Relaxed structures from a DFT study of AlMe3 adsorbed on α-quartz SiO2(10-10) with 7.6 vicinal silanols per nm²

They can include metastable forms and reference structures, such as a clean host or a free molecule. Learned potentials proposed many of the starting structures, and made any amorphous part.

A slab (AlC3H29O70Si30), relaxed in r2SCAN+rVV10 with the first 50 atoms held:
133
Lattice="11.1211 0 0 0.9374 11.7659 0 0 0 30" pbc="T T F"
O 2.27 1.44 5
O 9.13 3.794 5
O 4.869 6.147 5
O 11.729 8.5 5
O 7.468 10.853 5
H 1.326 1.627 5.058
H 8.186 3.98 5.058
H 3.925 6.333 5.058
H 10.785 8.686 5.058
H 6.524 11.04 5.058
H 9.507 0.821 5.15
H 5.245 3.174 5.15
H 0.985 5.527 5.15
H 7.845 7.88 5.15
H 3.584 10.234 5.15
O 10.154 1.363 5.607
O 5.894 3.716 5.607
O 1.633 6.069 5.607
O 8.493 8.422 5.607
O 4.232 10.776 5.607
Si 2.844 0.477 6.166
Si 9.704 2.83 6.166
Si 5.443 5.183 6.166
Si 1.182 7.536 6.166
Si 8.042 9.889 6.166
O 4.239 1.069 6.729
O 11.099 3.422 6.729
O 6.838 5.776 6.729
O 2.577 8.129 6.729
O 9.437 10.482 6.729
O 1.736 0.404 7.335
O 8.596 2.757 7.335
O 4.335 5.111 7.335
O 11.195 7.464 7.335
O 6.935 9.817 7.335
O 6.589 1.14 7.897
O 2.328 3.493 7.897
O 9.188 5.846 7.897
O 4.928 8.199 7.897
O 11.788 10.553 7.897
Si 5.005 1.33 8.123
Si 0.744 3.684 8.123
Si 7.604 6.037 8.123
Si 3.343 8.39 8.123
Si 10.203 10.743 8.123
Si 8.002 1.723 8.425
Si 3.741 4.076 8.425
Si 10.601 6.429 8.425
Si 6.34 8.782 8.425
Si 2.079 11.135 8.425
O 9.005 0.482 8.654
O 4.745 2.836 8.65
O 0.484 5.189 8.653
O 7.343 7.541 8.652
O 3.082 9.895 8.652
O 4.463 0.287 9.234
O 11.292 2.629 9.2
O 7.063 4.993 9.233
O 2.791 7.336 9.208
O 9.632 9.69 9.206
O 0.939 0.152 9.817
O 7.796 2.507 9.821
O 3.553 4.862 9.819
O 10.395 7.21 9.817
O 6.139 9.568 9.819
Si 0.616 1.631 10.382
Si 7.504 3.984 10.409
Si 3.241 6.343 10.391
Si 10.063 8.685 10.39
Si 5.83 11.039 10.417
O 1.958 2.221 11.065
O 8.851 4.533 11.117
O 4.587 6.916 11.088
O 11.394 9.27 11.092
O 7.183 11.598 11.116
O 10.518 1.531 11.428
O 2.012 6.252 11.425
O 8.829 8.559 11.421
O 6.269 3.884 11.454
O 4.612 10.93 11.466
O 2.643 9.321 12.25
O 4.298 2.25 12.262
O 11.203 4.681 12.313
O 9.522 11.733 12.318
Si 2.72 2.541 12.447
O 6.903 7.002 12.368
Si 7 0.186 12.497
Si 9.615 4.899 12.492
Si 5.318 7.253 12.488
Si 1.071 9.588 12.458
Si 5.726 2.917 12.624
Si 10.039 0.597 12.664
Si 1.532 5.321 12.658
Si 8.355 7.66 12.684
Si 4.061 10.004 12.684
O 2.568 4.096 12.839
O 6.77 1.733 12.912
O 9.382 6.435 12.912
O 5.083 8.775 12.93
O 12 11.136 12.864
O 2.157 1.6 13.655
O 9.059 3.907 13.662
O 4.764 6.233 13.654
O 11.658 8.618 13.664
O 7.377 10.984 13.685
H 5.278 4.773 13.855
O 10.137 1.46 14.025
H 1.244 1.712 13.964
H 9.721 2.346 13.999
O 5.615 3.831 13.984
O 1.643 6.167 14.027
H 3.867 6.338 14.012
H 1.231 7.055 14.029
O 8.463 8.539 14.03
H 10.748 8.719 13.981
H 8.03 9.418 14.025
H 3.637 11.742 14.016
O 3.981 10.83 14.053
H 6.902 11.409 14.418
H 8.65 4.26 14.466
H 4.824 1.088 15.123
H 6.52 0.988 15.705
C 5.536 1.436 15.883
Al 5.686 3.415 15.909
H 3.23 4.254 15.922
H 7.677 5.099 15.885
H 8.299 3.446 16.188
C 7.472 4.138 16.384
C 4.13 4.453 16.515
H 4.301 5.535 16.483
H 5.174 1.039 16.835
H 7.544 4.371 17.451
H 3.867 4.221 17.552

A slab (AlC3H29O70Si30), relaxed in r2SCAN+rVV10 with the first 50 atoms held:
133
Lattice="11.1211 0 0 0.9374 11.7659 0 0 0 30" pbc="T T F"
O 2.27 1.44 5
O 9.13 3.794 5
O 4.869 6.147 5
O 11.729 8.5 5
O 7.468 10.853 5
H 1.326 1.627 5.058
H 8.186 3.98 5.058
H 3.925 6.333 5.058
H 10.785 8.686 5.058
H 6.524 11.04 5.058
H 9.507 0.821 5.15
H 5.245 3.174 5.15
H 0.985 5.527 5.15
H 7.845 7.88 5.15
H 3.584 10.234 5.15
O 10.154 1.363 5.607
O 5.894 3.716 5.607
O 1.633 6.069 5.607
O 8.493 8.422 5.607
O 4.232 10.776 5.607
Si 2.844 0.477 6.166
Si 9.704 2.83 6.166
Si 5.443 5.183 6.166
Si 1.182 7.536 6.166
Si 8.042 9.889 6.166
O 4.239 1.069 6.729
O 11.099 3.422 6.729
O 6.838 5.776 6.729
O 2.577 8.129 6.729
O 9.437 10.482 6.729
O 1.736 0.404 7.335
O 8.596 2.757 7.335
O 4.335 5.111 7.335
O 11.195 7.464 7.335
O 6.935 9.817 7.335
O 6.589 1.14 7.897
O 2.328 3.493 7.897
O 9.188 5.846 7.897
O 4.928 8.199 7.897
O 11.788 10.553 7.897
Si 5.005 1.33 8.123
Si 0.744 3.684 8.123
Si 7.604 6.037 8.123
Si 3.343 8.39 8.123
Si 10.203 10.743 8.123
Si 8.002 1.723 8.425
Si 3.741 4.076 8.425
Si 10.601 6.429 8.425
Si 6.34 8.782 8.425
Si 2.079 11.135 8.425
O 9.005 0.482 8.654
O 4.743 2.835 8.651
O 0.483 5.189 8.652
O 7.344 7.542 8.654
O 3.084 9.896 8.651
O 4.464 0.286 9.233
O 11.312 2.63 9.208
O 7.032 4.984 9.206
O 2.801 7.347 9.234
O 9.631 9.688 9.2
O 0.954 0.156 9.819
O 7.796 2.504 9.817
O 3.541 4.862 9.819
O 10.399 7.212 9.817
O 6.135 9.566 9.821
Si 0.643 1.637 10.39
Si 7.464 3.979 10.39
Si 3.232 6.333 10.417
Si 10.075 8.69 10.382
Si 5.842 11.043 10.409
O 1.989 2.209 11.087
O 8.796 4.564 11.091
O 4.585 6.892 11.116
O 11.416 9.28 11.066
O 7.189 11.592 11.117
O 10.536 1.546 11.426
O 6.231 3.854 11.422
O 8.856 8.59 11.428
O 2.013 6.224 11.467
O 4.606 10.943 11.454
O 11.166 4.614 12.248
O 6.923 7.027 12.32
O 2.636 9.309 12.262
O 9.542 11.741 12.311
O 4.305 2.296 12.367
Si 1.058 9.6 12.448
Si 7.017 0.192 12.491
Si 2.719 2.547 12.486
Si 9.594 4.881 12.457
Si 5.338 7.245 12.497
Si 4.064 9.976 12.624
Si 10.055 0.614 12.658
Si 5.756 2.954 12.684
Si 1.462 5.298 12.683
Si 8.378 7.657 12.664
O 0.906 11.155 12.84
O 6.784 1.728 12.911
O 2.484 4.069 12.93
O 9.402 6.429 12.863
O 5.108 8.793 12.913
O 2.165 1.527 13.652
O 9.059 3.911 13.662
O 4.777 6.277 13.684
O 11.616 8.659 13.656
O 7.399 10.966 13.662
H 2.679 0.067 13.855
O 10.163 1.46 14.028
H 1.269 1.632 14.012
H 9.751 2.349 14.028
O 5.864 3.831 14.03
H 8.15 4.013 13.979
H 5.432 4.711 14.025
H 1.038 7.035 14.016
O 8.479 8.519 14.025
H 10.703 8.771 13.964
H 8.064 9.407 13.999
O 3.954 10.891 13.983
O 1.381 6.123 14.053
H 4.296 6.7 14.414
H 6.991 11.317 14.467
H 3.149 8.148 15.106
H 4.838 8.038 15.707
H 5.084 0.371 15.897
C 3.855 8.491 15.874
Al 4.018 10.469 15.907
H 1.569 11.329 15.916
H 6.63 10.475 16.178
C 5.81 11.173 16.386
H 1.713 0.832 16.484
C 2.469 11.518 16.512
H 3.48 8.094 16.822
H 2.202 11.285 17.548
H 5.888 11.392 17.456

A slab (AlC3H29O70Si30), relaxed in r2SCAN+rVV10 with the first 50 atoms held:
133
Lattice="11.1211 0 0 0.9374 11.7659 0 0 0 30" pbc="T T F"
O 2.27 1.44 5
O 9.13 3.794 5
O 4.869 6.147 5
O 11.729 8.5 5
O 7.468 10.853 5
H 1.326 1.627 5.058
H 8.186 3.98 5.058
H 3.925 6.333 5.058
H 10.785 8.686 5.058
H 6.524 11.04 5.058
H 9.507 0.821 5.15
H 5.245 3.174 5.15
H 0.985 5.527 5.15
H 7.845 7.88 5.15
H 3.584 10.234 5.15
O 10.154 1.363 5.607
O 5.894 3.716 5.607
O 1.633 6.069 5.607
O 8.493 8.422 5.607
O 4.232 10.776 5.607
Si 2.844 0.477 6.166
Si 9.704 2.83 6.166
Si 5.443 5.183 6.166
Si 1.182 7.536 6.166
Si 8.042 9.889 6.166
O 4.239 1.069 6.729
O 11.099 3.422 6.729
O 6.838 5.776 6.729
O 2.577 8.129 6.729
O 9.437 10.482 6.729
O 1.736 0.404 7.335
O 8.596 2.757 7.335
O 4.335 5.111 7.335
O 11.195 7.464 7.335
O 6.935 9.817 7.335
O 6.589 1.14 7.897
O 2.328 3.493 7.897
O 9.188 5.846 7.897
O 4.928 8.199 7.897
O 11.788 10.553 7.897
Si 5.005 1.33 8.123
Si 0.744 3.684 8.123
Si 7.604 6.037 8.123
Si 3.343 8.39 8.123
Si 10.203 10.743 8.123
Si 8.002 1.723 8.425
Si 3.741 4.076 8.425
Si 10.601 6.429 8.425
Si 6.34 8.782 8.425
Si 2.079 11.135 8.425
O 9.005 0.482 8.654
O 4.743 2.835 8.651
O 0.483 5.189 8.652
O 7.344 7.542 8.654
O 3.084 9.896 8.651
O 4.464 0.287 9.233
O 11.312 2.63 9.208
O 7.032 4.984 9.206
O 2.801 7.347 9.234
O 9.63 9.688 9.2
O 0.954 0.156 9.819
O 7.796 2.504 9.817
O 3.54 4.861 9.819
O 10.398 7.212 9.817
O 6.134 9.566 9.821
Si 0.642 1.637 10.39
Si 7.464 3.979 10.39
Si 3.231 6.333 10.417
Si 10.075 8.69 10.382
Si 5.842 11.043 10.409
O 1.988 2.209 11.088
O 8.795 4.564 11.092
O 4.584 6.891 11.116
O 11.416 9.28 11.065
O 7.189 11.592 11.118
O 10.534 1.546 11.424
O 6.23 3.853 11.421
O 8.856 8.591 11.428
O 2.012 6.223 11.466
O 4.606 10.943 11.454
O 11.165 4.614 12.249
O 6.923 7.027 12.319
O 2.636 9.309 12.262
O 9.541 11.741 12.313
O 4.303 2.296 12.368
Si 1.057 9.6 12.447
Si 7.016 0.193 12.492
Si 2.718 2.547 12.487
Si 9.593 4.882 12.457
Si 5.338 7.245 12.497
Si 4.063 9.976 12.623
Si 10.054 0.615 12.658
Si 5.755 2.954 12.683
Si 1.462 5.298 12.683
Si 8.377 7.657 12.664
O 0.906 11.155 12.839
O 6.783 1.729 12.911
O 2.483 4.069 12.93
O 9.401 6.43 12.864
O 5.108 8.793 12.912
O 2.164 1.527 13.653
O 9.059 3.912 13.663
O 4.777 6.278 13.685
O 11.615 8.66 13.656
O 7.397 10.967 13.664
H 2.677 0.066 13.854
O 10.165 1.461 14.027
H 1.267 1.631 14.011
H 9.752 2.349 14.028
O 5.864 3.833 14.03
H 8.149 4.012 13.98
H 5.431 4.712 14.024
H 1.037 7.036 14.016
O 8.476 8.52 14.025
H 10.703 8.772 13.964
H 8.06 9.406 14
O 3.952 10.89 13.983
O 1.381 6.124 14.053
H 4.304 6.703 14.419
H 6.987 11.321 14.467
H 3.162 8.143 15.119
H 4.859 8.048 15.702
H 5.066 0.394 15.885
C 3.873 8.493 15.879
Al 4.016 10.473 15.908
H 1.556 11.297 15.913
H 6.628 10.508 16.191
C 5.8 11.2 16.386
H 1.68 0.819 16.478
C 2.453 11.502 16.509
H 3.512 8.094 16.831
H 2.189 11.269 17.546
H 5.871 11.435 17.453
